Relaxed crystal structures

In2SbO5 (Cmcm), relaxed in r2SCAN:
{"group": "Cmcm", "cell": {"a": 4.084, "b": 10.648, "c": 10.772}, "sites": [["Sb", "4c", 0, 0.178, 0.25], ["In", "8f", 0, 0.1416, 0.5633], ["O", "4c", 0, 0.7385, 0.25], ["O", "8f", 0, 0.0479, 0.1175], ["O", "8f", 0, 0.3013, 0.0757]]}

In2NbO5 (Pnma), relaxed in r2SCAN:
{"group": "Pnma", "cell": {"a": 7.412, "b": 3.628, "c": 15.242}, "sites": [["In", "4c", 0.0943, 0.25, 0.0871], ["In", "4c", 0.3325, 0.75, 0.2352], ["Nb", "4c", 0.1148, 0.25, 0.4216], ["O", "4c", 0.2479, 0.25, 0.3186], ["O", "4c", 0.3484, 0.25, 0.4978], ["O", "4c", 0.3697, 0.25, 0.1492], ["O", "4c", 0.0619, 0.75, 0.1784], ["O", "4c", 0.0664, 0.75, 0.4552]]}

LiBi2O5 (C2/c), relaxed in r2SCAN:
{"group": "C2/c", "cell": {"a": 11.062, "b": 5.681, "c": 7.857, "beta": 113.47}, "sites": [["Li", "4e", 0, 0.0196, 0.25], ["Bi", "8f", 0.1898, 0.4874, 0.8772], ["O", "4e", 0, 0.3631, 0.25], ["O", "8f", 0.1237, 0.1682, 0.9491], ["O", "8f", 0.2123, 0.3285, 0.6386]]}

LiNb2O5 (Cc), relaxed in r2SCAN:
{"group": "Cc", "cell": {"a": 10.415, "b": 5.125, "c": 7.361, "beta": 111.5}, "sites": [["Li", "4a", 0.862, -0.0061, 0.31], ["Nb", "4a", 1.0083, 0.5114, 1.0556], ["Nb", "4a", 0.1367, 0.0145, 0.2713], ["O", "4a", 0.0076, 0.3182, 0.2954], ["O", "4a", 0.0985, 0.8326, 0.4959], ["O", "4a", 0.9397, 0.8313, 0.11], ["O", "4a", 0.187, 0.333, 0.6928], ["O", "4a", 0.8177, 0.3625, 0.8959]]}

MgNb2O5 (Cmcm), relaxed in PBEsol:
{"group": "Cmcm", "cell": {"a": 3.752, "b": 9.988, "c": 10.626}, "sites": [["Mg", "4c", 0, 0.2137, 0.25], ["Nb", "8f", 0, 0.1149, 0.561], ["O", "4c", 0, 0.803, 0.25], ["O", "8f", 0, 0.067, 0.1249], ["O", "8f", 0, 0.3268, 0.0539]]}

KNb2O5 (I41/amd), relaxed in r2SCAN:
{"group": "I4_1/amd", "origin": 1, "cell": {"a": 3.999, "c": 24.961}, "sites": [["K", "4b", 0, 0, 0.5], ["Nb", "8e", 0, 0, 0.0789], ["O", "4a", 0, 0, 0], ["O", "8e", 0, 0, 0.1666], ["O", "8e", 0, 0, 0.3285]]}

KTa2O5 (I41/amd), relaxed in r2SCAN:
{"group": "I4_1/amd", "origin": 1, "cell": {"a": 3.995, "c": 24.829}, "sites": [["K", "4b", 0, 0, 0.5], ["Ta", "8e", 0, 0, 0.0793], ["O", "4a", 0, 0, 0], ["O", "8e", 0, 0, 0.1672], ["O", "8e", 0, 0, 0.329]]}

SrNb2O5 (I41/amd), relaxed in PBEsol:
{"group": "I4_1/amd", "origin": 1, "cell": {"a": 4.013, "c": 24.365}, "sites": [["Sr", "4b", 0, 0, 0.5], ["Nb", "8e", 0, 0, 0.0823], ["O", "4a", 0, 0, 0], ["O", "8e", 0, 0, 0.1713], ["O", "8e", 0, 0, 0.3276]]}

BaNb2O5 (I41/amd), relaxed in PBEsol:
{"group": "I4_1/amd", "origin": 1, "cell": {"a": 4.041, "c": 24.776}, "sites": [["Ba", "4b", 0, 0, 0.5], ["Nb", "8e", 0, 0, 0.0826], ["O", "4a", 0, 0, 0], ["O", "8e", 0, 0, 0.1695], ["O", "8e", 0, 0, 0.3293]]}

KNb2O5 (I41/amd), relaxed in PBEsol:
{"group": "I4_1/amd", "origin": 1, "cell": {"a": 3.989, "c": 24.819}, "sites": [["K", "4b", 0, 0, 0.5], ["Nb", "8e", 0, 0, 0.0791], ["O", "4a", 0, 0, 0], ["O", "8e", 0, 0, 0.1668], ["O", "8e", 0, 0, 0.3287]]}

KNb2O5 (I-4m2), relaxed in PBEsol:
{"group": "I-4m2", "cell": {"a": 3.993, "c": 24.736}, "sites": [["K", "4e", 0, 0, 0.5803], ["Nb", "2a", 0, 0, 0], ["Nb", "4e", 0, 0, 0.1601], ["Nb", "2c", 0, 0.5, 0.25], ["O", "4e", 0, 0, 0.0809], ["O", "4e", 0, 0, 0.2475], ["O", "4f", 0, 0.5, -0.0003], ["O", "4f", 0, 0.5, 0.1635], ["O", "4f", 0, 0.5, 0.84]]}

BaNb2O5 (I-4m2), relaxed in r2SCAN:
{"group": "I-4m2", "cell": {"a": 4.078, "c": 24.827}, "sites": [["Ba", "4e", 0, 0, 0.5852], ["Nb", "2a", 0, 0, 0], ["Nb", "4e", 0, 0, 0.1685], ["Nb", "2c", 0, 0.5, 0.25], ["O", "4e", 0, 0, 0.0797], ["O", "4e", 0, 0, 0.2507], ["O", "4f", 0, 0.5, 0], ["O", "4f", 0, 0.5, 0.1623], ["O", "4f", 0, 0.5, 0.8409]]}
